Relaxed structures from a DFT study of the Ti-terminated C49 TiSi2(010) / 3.2 O atoms per nm² / Si2-terminated C49 TiSi2(010) junction

They can include metastable forms and reference structures, such as a clean host or a free molecule. Learned potentials proposed many of the starting structures, and made any amorphous part.

One of the parted halves (O2Si38Ti19), relaxed in r2SCAN with the first 20 atoms held:
59
Lattice="7.9037 0 0 0.0685 7.9546 0 0 0 35" pbc="T T F"
Si 3.92 0.037 24.81
Si 6.297 0.832 24.802
Si 0.772 1.628 24.81
Si 3.15 2.423 24.802
Si 5.528 3.218 24.81
Si 7.906 4.014 24.802
Si 2.38 4.809 24.81
Si 4.758 5.605 24.802
Si 7.136 6.4 24.81
Si 1.61 7.196 24.802
Ti 7.871 0.037 26.79
Ti 4.724 1.628 26.79
Ti 1.576 3.218 26.79
Ti 6.332 4.809 26.79
Ti 3.184 6.4 26.79
Si 2.346 0.832 27.397
Si 7.102 2.423 27.397
Si 3.954 4.014 27.397
Si 0.806 5.605 27.397
Si 5.562 7.196 27.397
O 5.558 7.2 14.979
O 1.57 3.22 15.076
Si 1.607 7.194 15.503
Si 5.979 2.102 15.931
Si 5.078 4.338 15.93
Ti 0.851 1.798 16.02
Ti 2.297 4.638 16.02
Ti 6.907 6.56 16.04
Ti 4.209 7.833 16.042
Si 2.365 0.843 17.943
Si 0.785 5.594 17.942
Si 7.881 0.036 18
Si 4.76 1.56 18.004
Si 6.294 4.878 18.006
Si 3.172 6.401 17.999
Si 7.143 2.376 18.052
Si 1.575 3.219 18.076
Si 3.912 4.062 18.051
Si 5.56 7.196 18.136
Ti 3.194 2.434 19.997
Ti 7.859 4.004 19.998
Ti 1.609 7.195 19.991
Ti 6.309 0.842 20.069
Ti 4.746 5.595 20.069
Si 3.918 0.035 20.623
Si 0.79 1.624 20.613
Si 2.36 4.812 20.612
Si 7.135 6.402 20.625
Si 5.527 3.219 20.661
Si 7.879 0.034 22.203
Si 4.721 1.623 22.219
Si 1.575 3.219 22.199
Si 6.333 4.814 22.221
Si 3.175 6.402 22.202
Ti 2.347 0.835 22.804
Ti 7.106 2.423 22.808
Ti 3.948 4.015 22.808
Ti 0.804 5.602 22.804
Ti 5.561 7.196 22.811

One of the parted halves (O2Si28Ti19), relaxed in r2SCAN with the first 20 atoms held:
49
Lattice="7.9037 0 0 0.0685 7.9546 0 0 0 35" pbc="T T F"
Ti 6.33 0.795 6.5
Ti 3.182 2.386 6.5
Ti 0.034 3.977 6.5
Ti 4.79 5.568 6.5
Ti 1.642 7.159 6.5
Si 3.952 0 7.106
Si 0.804 1.591 7.106
Si 5.56 3.182 7.106
Si 2.412 4.773 7.106
Si 7.168 6.364 7.106
Si 0 0 8.683
Si 4.756 1.591 8.683
Si 1.608 3.182 8.683
Si 6.364 4.773 8.683
Si 3.216 6.364 8.683
Ti 2.378 0.795 9.289
Ti 7.134 2.386 9.289
Ti 3.986 3.977 9.289
Ti 0.838 5.568 9.289
Ti 5.594 7.159 9.289
Si 6.341 0.792 11.274
Si 0.801 1.591 11.322
Si 3.184 2.369 11.276
Si 5.564 3.191 11.289
Si 7.927 3.981 11.286
Si 2.407 4.763 11.299
Si 4.791 5.571 11.279
Si 7.17 6.373 11.318
Si 1.645 7.164 11.284
Si 4.026 7.944 11.29
Ti 4.852 1.553 13.215
Ti 7.88 0.028 13.309
Ti 1.561 3.174 13.287
Ti 6.319 4.779 13.255
Ti 3.233 6.333 13.264
Si 0.797 5.565 13.839
Si 3.932 3.924 13.865
Si 2.562 0.854 14.033
Si 7.128 2.462 14.127
Si 5.535 7.148 14.137
Si 1.768 7.167 15.385
Si 4.738 5.335 15.572
Si 6.26 0.875 15.661
Ti 3.816 2.31 15.734
Ti 0.991 1.646 15.834
Ti 1.963 4.59 15.917
Ti 7.385 6.094 15.91
O 2.267 2.749 16.744
O 0.371 4.852 16.885

One of the parted halves (Si35Ti15), relaxed in r2SCAN with the first 20 atoms held:
50
Lattice="7.9037 0 0 0.0685 7.9546 0 0 0 35" pbc="T T F"
Si 3.92 0.037 24.81
Si 6.297 0.832 24.802
Si 0.772 1.628 24.81
Si 3.15 2.423 24.802
Si 5.528 3.218 24.81
Si 7.906 4.014 24.802
Si 2.38 4.809 24.81
Si 4.758 5.605 24.802
Si 7.136 6.4 24.81
Si 1.61 7.196 24.802
Ti 7.871 0.037 26.79
Ti 4.724 1.628 26.79
Ti 1.576 3.218 26.79
Ti 6.332 4.809 26.79
Ti 3.184 6.4 26.79
Si 2.346 0.832 27.397
Si 7.102 2.423 27.397
Si 3.954 4.014 27.397
Si 0.806 5.605 27.397
Si 5.562 7.196 27.397
Si 7.868 0.038 17.947
Si 1.579 3.218 17.947
Si 6.334 4.809 17.94
Si 3.179 6.402 17.946
Si 2.344 0.831 18.017
Si 4.723 1.627 17.955
Si 7.101 2.425 18.014
Si 3.952 4.01 18.012
Si 0.806 5.607 18.016
Si 5.562 7.198 18.01
Ti 6.297 0.833 20.086
Ti 3.149 2.423 20.088
Ti 7.906 4.014 20.085
Ti 4.756 5.605 20.08
Ti 1.609 7.197 20.087
Si 3.919 0.037 20.535
Si 0.771 1.628 20.536
Si 5.527 3.219 20.532
Si 2.379 4.81 20.534
Si 7.135 6.401 20.529
Si 7.87 0.036 22.173
Si 4.723 1.628 22.173
Si 1.576 3.219 22.174
Si 6.331 4.81 22.17
Si 3.184 6.4 22.173
Ti 2.345 0.832 22.816
Ti 7.101 2.423 22.816
Ti 3.954 4.015 22.816
Ti 0.805 5.605 22.815
Ti 5.561 7.196 22.816

One of the parted halves (Si27Ti15), relaxed in r2SCAN with the first 20 atoms held:
42
Lattice="7.9037 0 0 0.0685 7.9546 0 0 0 35" pbc="T T F"
Ti 6.33 0.795 6.5
Ti 3.182 2.386 6.5
Ti 0.034 3.977 6.5
Ti 4.79 5.568 6.5
Ti 1.642 7.159 6.5
Si 3.952 0 7.106
Si 0.804 1.591 7.106
Si 5.56 3.182 7.106
Si 2.412 4.773 7.106
Si 7.168 6.364 7.106
Si 0 0 8.683
Si 4.756 1.591 8.683
Si 1.608 3.182 8.683
Si 6.364 4.773 8.683
Si 3.216 6.364 8.683
Ti 2.378 0.795 9.289
Ti 7.134 2.386 9.289
Ti 3.986 3.977 9.289
Ti 0.838 5.568 9.289
Ti 5.594 7.159 9.289
Si 6.333 0.794 11.303
Si 0.81 1.591 11.306
Si 3.188 2.38 11.276
Si 5.559 3.181 11.317
Si 7.931 3.982 11.276
Si 2.405 4.77 11.306
Si 4.786 5.568 11.302
Si 7.169 6.363 11.313
Si 1.642 7.158 11.292
Si 4.018 7.952 11.313
Ti 1.608 3.18 13.229
Ti 0.031 0.002 13.289
Ti 4.742 1.602 13.272
Ti 6.377 4.757 13.271
Ti 3.184 6.356 13.289
Si 2.4 0.793 13.693
Si 0.815 5.566 13.694
Si 7.143 2.412 13.916
Si 3.975 3.948 13.915
Si 5.592 7.158 14.202
Si 6.369 0.908 15.428
Si 4.752 5.45 15.428

One of the parted halves (O2Si36Ti19), relaxed in r2SCAN with the first 20 atoms held:
57
Lattice="7.9037 0 0 0.0685 7.9546 0 0 0 35" pbc="T T F"
Si 3.92 0.037 24.81
Si 6.297 0.832 24.802
Si 0.772 1.628 24.81
Si 3.15 2.423 24.802
Si 5.528 3.218 24.81
Si 7.906 4.014 24.802
Si 2.38 4.809 24.81
Si 4.758 5.605 24.802
Si 7.136 6.4 24.81
Si 1.61 7.196 24.802
Ti 7.871 0.037 26.79
Ti 4.724 1.628 26.79
Ti 1.576 3.218 26.79
Ti 6.332 4.809 26.79
Ti 3.184 6.4 26.79
Si 2.346 0.832 27.397
Si 7.102 2.423 27.397
Si 3.954 4.014 27.397
Si 0.806 5.605 27.397
Si 5.562 7.196 27.397
O 1.573 3.219 15.096
O 5.561 7.193 15.088
Si 1.61 7.195 15.547
Ti 0.995 1.78 16.099
Ti 2.154 4.655 16.099
Ti 6.991 6.614 16.099
Ti 4.131 7.775 16.099
Si 4.738 1.63 17.904
Si 7.094 2.439 17.902
Si 3.959 3.996 17.902
Si 6.316 4.804 17.905
Si 7.873 0.077 18.025
Si 2.386 0.829 18.036
Si 0.764 5.606 18.037
Si 3.181 6.358 18.026
Si 1.575 3.217 18.155
Si 5.561 7.195 18.158
Ti 6.301 0.864 20.049
Ti 3.181 2.42 20.049
Ti 7.873 4.015 20.049
Ti 4.753 5.572 20.049
Ti 1.609 7.195 20.035
Si 3.926 0.026 20.61
Si 0.782 1.633 20.604
Si 5.527 3.218 20.623
Si 2.369 4.803 20.604
Si 7.128 6.41 20.609
Si 7.874 0.039 22.197
Si 4.723 1.623 22.201
Si 1.575 3.218 22.197
Si 6.331 4.813 22.201
Si 3.181 6.397 22.197
Ti 2.347 0.831 22.811
Ti 7.102 2.423 22.812
Ti 3.952 4.013 22.812
Ti 0.804 5.606 22.811
Ti 5.562 7.195 22.809

One of the parted halves (Si26Ti15, net moment 7.5 μB), relaxed in r2SCAN with the first 20 atoms held:
41
Lattice="7.9037 0 0 0.0685 7.9546 0 0 0 35" pbc="T T F"
Ti 6.33 0.795 6.5
Ti 3.182 2.386 6.5
Ti 0.034 3.977 6.5
Ti 4.79 5.568 6.5
Ti 1.642 7.159 6.5
Si 3.952 0 7.106
Si 0.804 1.591 7.106
Si 5.56 3.182 7.106
Si 2.412 4.773 7.106
Si 7.168 6.364 7.106
Si 0 0 8.683
Si 4.756 1.591 8.683
Si 1.608 3.182 8.683
Si 6.364 4.773 8.683
Si 3.216 6.364 8.683
Ti 2.378 0.795 9.289
Ti 7.134 2.386 9.289
Ti 3.986 3.977 9.289
Ti 0.838 5.568 9.289
Ti 5.594 7.159 9.289
Si 3.941 0 11.315
Si 6.329 0.797 11.314
Si 0.817 1.591 11.316
Si 3.192 2.385 11.289
Si 5.565 3.189 11.317
Si 0.038 3.98 11.288
Si 2.412 4.773 11.299
Si 4.786 5.566 11.288
Si 7.162 6.357 11.318
Si 1.631 7.16 11.288
Ti 3.205 6.352 13.25
Ti 4.742 1.602 13.28
Ti 1.618 3.194 13.25
Ti 6.364 4.773 13.258
Ti 0.082 7.944 13.28
Si 2.378 0.796 13.675
Si 3.997 3.982 13.691
Si 0.827 5.564 13.686
Si 7.141 2.399 14.038
Si 5.586 7.147 14.041
Si 6.327 0.797 15.429
